Relaxed surfaces of GaIrO4 (Cmmm)

Miller indices refer to the conventional cell with roughly a = 6.4 Å, b = 6.4 Å, c = 3.0 Å. A slab's termination, or an adsorbate's site, needn't be the most stable one. Unless it was free, the lattice is the bulk crystal's, which may come from another functional.

A (010) slab (6 Ga, 6 Ir and 24 O atoms), relaxed in r2SCAN:
36
Lattice="6.1571 0 0 0 6.3148 0 0 0 23.1731" pbc="T T F"
O 0 0 7.127
O 3.079 0 7.127
O 1.539 1.966 8.247
O 4.618 1.966 8.247
O 1.539 4.349 8.247
O 4.618 4.349 8.247
Ir 1.539 0 8.292
Ir 4.618 0 8.292
Ga 0 3.157 8.481
Ga 3.079 3.157 8.481
O 0 0 9.543
O 3.079 0 9.543
O 0 3.157 10.373
O 3.079 3.157 10.373
Ga 0 0 11.587
Ga 3.079 0 11.587
O 1.539 1.23 11.587
O 4.618 1.23 11.587
Ir 1.539 3.157 11.587
Ir 4.618 3.157 11.587
O 1.539 5.085 11.587
O 4.618 5.085 11.587
O 0 3.157 12.801
O 3.079 3.157 12.801
O 0 0 13.63
O 3.079 0 13.63
Ga 0 3.157 14.692
Ga 3.079 3.157 14.692
Ir 1.539 0 14.881
Ir 4.618 0 14.881
O 1.539 1.966 14.926
O 4.618 1.966 14.926
O 1.539 4.349 14.926
O 4.618 4.349 14.926
O 0 0 16.046
O 3.079 0 16.046

A (010) slab with O added as an adsorbate (6 Ga, 6 Ir and 25 O atoms, net moment 0.3 μB), relaxed in r2SCAN with the first 22 atoms held:
37
Lattice="6.1571 0 0 0 6.3148 0 0 0 23.1731" pbc="T T F"
O 0 0 5.877
O 3.079 0 5.877
Ir 1.539 0 7.042
Ir 4.618 0 7.042
O 1.539 1.966 6.997
O 4.618 1.966 6.997
O 1.539 4.349 6.997
O 4.618 4.349 6.997
Ga 0 3.157 7.231
Ga 3.079 3.157 7.231
O 0 0 8.293
O 3.079 0 8.293
O 0 3.157 9.123
O 3.079 3.157 9.123
Ga 0 0 10.337
Ga 3.079 0 10.337
O 1.539 1.23 10.337
O 4.618 1.23 10.337
Ir 1.539 3.157 10.337
Ir 4.618 3.157 10.337
O 1.539 5.085 10.337
O 4.618 5.085 10.337
O 3.081 3.138 11.541
O 0.001 3.138 11.582
O 3.065 0.07 12.351
O 6.139 0.096 12.372
Ga 3.052 3.31 13.402
O 4.605 4.388 13.444
Ga 0.106 3.354 13.497
Ir 1.537 0.146 13.608
O 1.612 2.045 13.643
O 1.578 4.473 13.623
Ir 4.585 6.298 13.611
O 4.464 1.943 13.817
O 6.148 0.011 14.745
O 3.071 6.246 14.795
O 5.347 2.454 14.869

A (010) slab with O added as an adsorbate (6 Ga, 6 Ir and 25 O atoms, net moment 0.1 μB), relaxed in r2SCAN with the first 22 atoms held:
37
Lattice="6.1571 0 0 0 6.3148 0 0 0 23.1731" pbc="T T F"
O 0 0 5.877
O 3.079 0 5.877
Ir 1.539 0 7.042
Ir 4.618 0 7.042
O 1.539 1.966 6.997
O 4.618 1.966 6.997
O 1.539 4.349 6.997
O 4.618 4.349 6.997
Ga 0 3.157 7.231
Ga 3.079 3.157 7.231
O 0 0 8.293
O 3.079 0 8.293
O 0 3.157 9.123
O 3.079 3.157 9.123
Ga 0 0 10.337
Ga 3.079 0 10.337
O 1.539 1.23 10.337
O 4.618 1.23 10.337
Ir 1.539 3.157 10.337
Ir 4.618 3.157 10.337
O 1.539 5.085 10.337
O 4.618 5.085 10.337
O 6.156 3.157 11.55
O 3.076 3.157 11.553
O 3.078 0 12.36
O 6.151 0 12.38
Ga 6.152 3.157 13.442
Ga 3.065 3.157 13.453
Ir 1.554 0 13.615
Ir 4.564 0 13.611
O 1.531 1.969 13.688
O 4.609 1.966 13.691
O 1.531 4.346 13.688
O 4.609 4.349 13.691
O 3.056 0 14.795
O 6.125 0 14.849
O 6.117 0 16.141

A (010) slab with O2H added as an adsorbate (6 Ga, 1 H, 6 Ir and 26 O atoms, net moment 0.7 μB), relaxed in r2SCAN with the first 22 atoms held:
39
Lattice="6.1571 0 0 0 6.3148 0 0 0 23.1731" pbc="T T F"
O 0 0 5.877
O 3.079 0 5.877
Ir 1.539 0 7.042
Ir 4.618 0 7.042
O 1.539 1.966 6.997
O 4.618 1.966 6.997
O 1.539 4.349 6.997
O 4.618 4.349 6.997
Ga 0 3.157 7.231
Ga 3.079 3.157 7.231
O 0 0 8.293
O 3.079 0 8.293
O 0 3.157 9.123
O 3.079 3.157 9.123
Ga 0 0 10.337
Ga 3.079 0 10.337
O 1.539 1.23 10.337
O 4.618 1.23 10.337
Ir 1.539 3.157 10.337
Ir 4.618 3.157 10.337
O 1.539 5.085 10.337
O 4.618 5.085 10.337
O 3.082 3.17 11.536
O 6.154 3.165 11.57
O 3.085 6.275 12.355
O 6.146 6.283 12.364
Ga 3.068 3.141 13.408
Ga 0.015 3.12 13.528
Ir 4.609 0.016 13.609
O 1.567 1.928 13.604
O 4.593 1.948 13.584
O 1.558 4.345 13.634
Ir 1.542 6.288 13.598
O 4.588 4.331 13.775
O 6.144 0.001 14.769
O 3.087 6.312 14.784
H 4.832 4.23 15.421
O 0.06 3.05 15.644
O 5.306 3.81 16.214
